Relaxed surfaces of Rb7GdCe4S12 (P2/m)

Miller indices refer to the conventional cell with roughly a = 7.3 Å, b = 12.7 Å, c = 8.0 Å, beta = 107.9°. A slab's termination, or an adsorbate's site, needn't be the most stable one. Unless it was free, the lattice is the bulk crystal's, which may come from another functional.

A (131) slab (16 Ce, 4 Gd, 28 Rb and 48 S atoms, net moment 36 μB), relaxed in r2SCAN+rVV10:
96
Lattice="12.3707 0 0 4.8906 18.506 0 0 0 25.8581" pbc="T T F"
Rb 2.512 0.48 7.879
Rb 7.779 12.688 8.031
S 14.148 15.475 7.996
S 7.018 15.782 7.985
Rb 8.715 0.46 8.069
S 13.799 10.023 8.094
S 5.633 1.011 8.182
Rb 11.618 3.56 8.207
S 8.2 3.987 8.155
Rb 2.073 6.781 8.168
S 11.036 7.013 8.234
Rb 4.904 9.759 8.239
Rb 10.639 15.928 8.198
S 4.334 13.037 8.325
Ce 5.453 3.588 8.537
Ce 8.306 6.683 8.536
Ce 13.97 12.745 8.489
Ce 4.493 15.796 8.483
S 11.783 0.04 8.62
S 2.679 3.663 8.62
S 5.473 6.482 8.637
S 8.33 9.479 8.552
Gd 11.132 9.723 8.619
S 11.149 12.534 8.562
S 13.823 12.624 11.141
S 4.657 16.062 11.13
S 8.124 6.752 11.245
Rb 5.759 0.306 11.337
Ce 11.983 0.347 11.337
S 2.363 0.689 11.316
S 5.321 3.73 11.265
S 11 9.797 11.273
S 8.268 12.351 11.292
Rb 7.769 15.769 11.305
Rb 13.91 15.804 11.282
Ce 2.453 3.421 11.351
Rb 8.686 3.499 11.386
Gd 5.296 6.55 11.429
Rb 11.546 6.501 11.415
Rb 14.387 9.491 11.367
Ce 8.142 9.633 11.443
Ce 11.029 12.706 11.424
Rb 4.903 12.689 11.492
S 12.016 3.219 11.597
S 2.538 6.263 11.623
S 5.34 9.329 11.595
S 9.213 0.413 11.696
S 10.845 15.44 11.662
S 2.353 3.506 14.235
S 8.048 9.356 14.162
S 11.307 12.835 14.196
S 11.921 0.44 14.263
S 5.245 6.55 14.261
Ce 9.119 0.136 14.415
Gd 11.965 3.22 14.429
Rb 5.715 3.268 14.443
Rb 4.879 15.587 14.366
Ce 11.123 15.569 14.434
Rb 2.874 0.278 14.491
Ce 2.438 6.349 14.507
Rb 8.575 6.271 14.472
S 2.528 9.08 14.543
Ce 5.278 9.422 14.521
Rb 11.502 9.463 14.521
S 9.138 3.017 14.613
S 11.94 6.039 14.593
Rb 8.242 12.472 14.576
Rb 14.383 12.506 14.553
S 13.884 15.925 14.566
S 11.152 18.478 14.585
S 5.125 12.213 14.728
S 8.329 15.651 14.717
Gd 6.129 0.046 17.239
S 11.788 3.287 17.222
S 2.212 6.106 17.238
S 5.478 9.729 17.238
S 8.931 0.291 17.307
Ce 8.955 3.086 17.322
Ce 11.809 6.182 17.321
S 11.003 15.741 17.296
Ce 5.289 12.479 17.375
Ce 8.182 15.531 17.369
S 5.447 15.238 17.533
Rb 12.357 0.01 17.619
S 6.226 2.757 17.624
Rb 2.818 2.989 17.69
S 9.061 5.782 17.703
Rb 5.643 6.21 17.651
S 11.629 8.758 17.676
Rb 11.512 12.348 17.66
Rb 8.546 9.31 17.789
Rb 14.373 15.588 17.827
S 8.353 18.252 17.764
S 15.134 12.493 17.873
S 8.004 12.8 17.862
Rb 14.75 9.289 17.979

A (10-1) slab (8 Ce, 2 Gd, 14 Rb and 24 S atoms, net moment 18 μB), relaxed in r2SCAN+rVV10 with the first 24 atoms held:
48
Lattice="9.0054 0 0 0 12.7153 0 0 0 25.678" pbc="T T F"
S 6.513 2.066 11.085
S 6.513 10.65 11.085
Rb 3.91 0 11.328
Gd 8.413 0 11.328
Ce 8.413 4.238 11.328
Rb 3.91 4.266 11.328
S 1.206 6.358 11.272
Rb 3.91 8.45 11.328
Ce 8.413 8.478 11.328
S 6.614 6.358 11.384
S 1.307 2.066 11.571
S 1.307 10.65 11.571
S 8.506 0 14.134
S 8.337 3.924 14.107
S 8.337 8.791 14.107
Rb 5.865 1.956 14.406
Ce 1.362 2.119 14.406
Rb 1.362 6.358 14.406
Rb 5.865 6.358 14.406
Ce 1.362 10.596 14.406
Rb 5.865 10.759 14.406
S 3.223 0 14.678
S 3.393 3.924 14.706
S 3.393 8.791 14.706
Rb 6.388 6.358 7.928
S 4.666 0 8.077
Rb 1.898 1.94 8.109
S 4.443 3.824 8.11
Rb 1.899 6.358 8.075
S 4.443 8.891 8.11
Rb 1.898 10.775 8.109
Ce 6.364 2.118 8.413
Ce 6.364 10.598 8.413
S 8.244 0 8.537
S 8.399 3.902 8.549
S 8.399 8.813 8.549
Gd 3.391 0 17.321
S 1.483 2.083 17.265
S 1.483 10.632 17.265
Ce 3.428 4.219 17.371
Ce 3.428 8.496 17.371
Rb 7.909 4.25 17.575
S 5.225 6.358 17.573
Rb 7.909 8.465 17.575
Rb 7.84 0 17.682
S 5.147 2.062 17.727
S 1.647 6.358 17.733
S 5.147 10.654 17.727

A (001) slab (8 Ce, 2 Gd, 14 Rb and 24 S atoms, net moment 18 μB), relaxed in r2SCAN+rVV10 with the first 18 atoms held:
48
Lattice="7.2934 0 0 0 12.7153 0 0 0 31.1041" pbc="T T F"
S 7.288 0 13.177
S 3.637 2.066 13.224
S 3.637 10.65 13.224
S 0.108 3.924 13.305
S 3.331 6.358 13.299
S 0.108 8.791 13.305
Rb 4.828 0 15.552
Rb 1.181 1.956 15.552
Rb 4.828 4.266 15.552
Rb 1.181 6.358 15.552
Rb 4.828 8.45 15.552
Rb 1.181 10.759 15.552
S 2.253 3.924 17.8
S 6.324 6.358 17.805
S 2.253 8.791 17.8
S 2.367 0 17.928
S 6.018 2.066 17.88
S 6.018 10.65 17.88
Rb 3.463 11.157 8.203
Rb 7.284 4.093 8.343
Rb 7.249 8.402 8.396
S 1.583 6.333 10.081
S 4.684 8.919 10.075
S 4.732 3.834 10.194
S 1.183 2.049 10.336
S 1.172 10.644 10.269
S 4.824 0.033 10.397
Ce 2.443 4.219 11.726
Rb 6.044 6.37 11.686
Ce 2.424 8.471 11.748
Gd 2.411 0.027 11.765
Ce 6.063 2.107 11.763
Ce 6.048 10.633 11.763
Ce 3.602 2.118 19.346
Ce 3.597 10.589 19.326
Gd 7.247 12.689 19.328
Ce 7.255 4.254 19.373
Rb 3.53 6.375 19.448
Ce 7.238 8.48 19.388
S 1.174 10.639 20.746
S 4.858 0.01 20.801
S 1.208 1.983 20.868
S 4.977 8.927 20.906
S 4.949 3.895 20.963
S 0.687 6.357 20.985
Rb 5.366 6.492 22.732
Rb 2.506 12.404 22.811
Rb 6.191 1.926 22.899
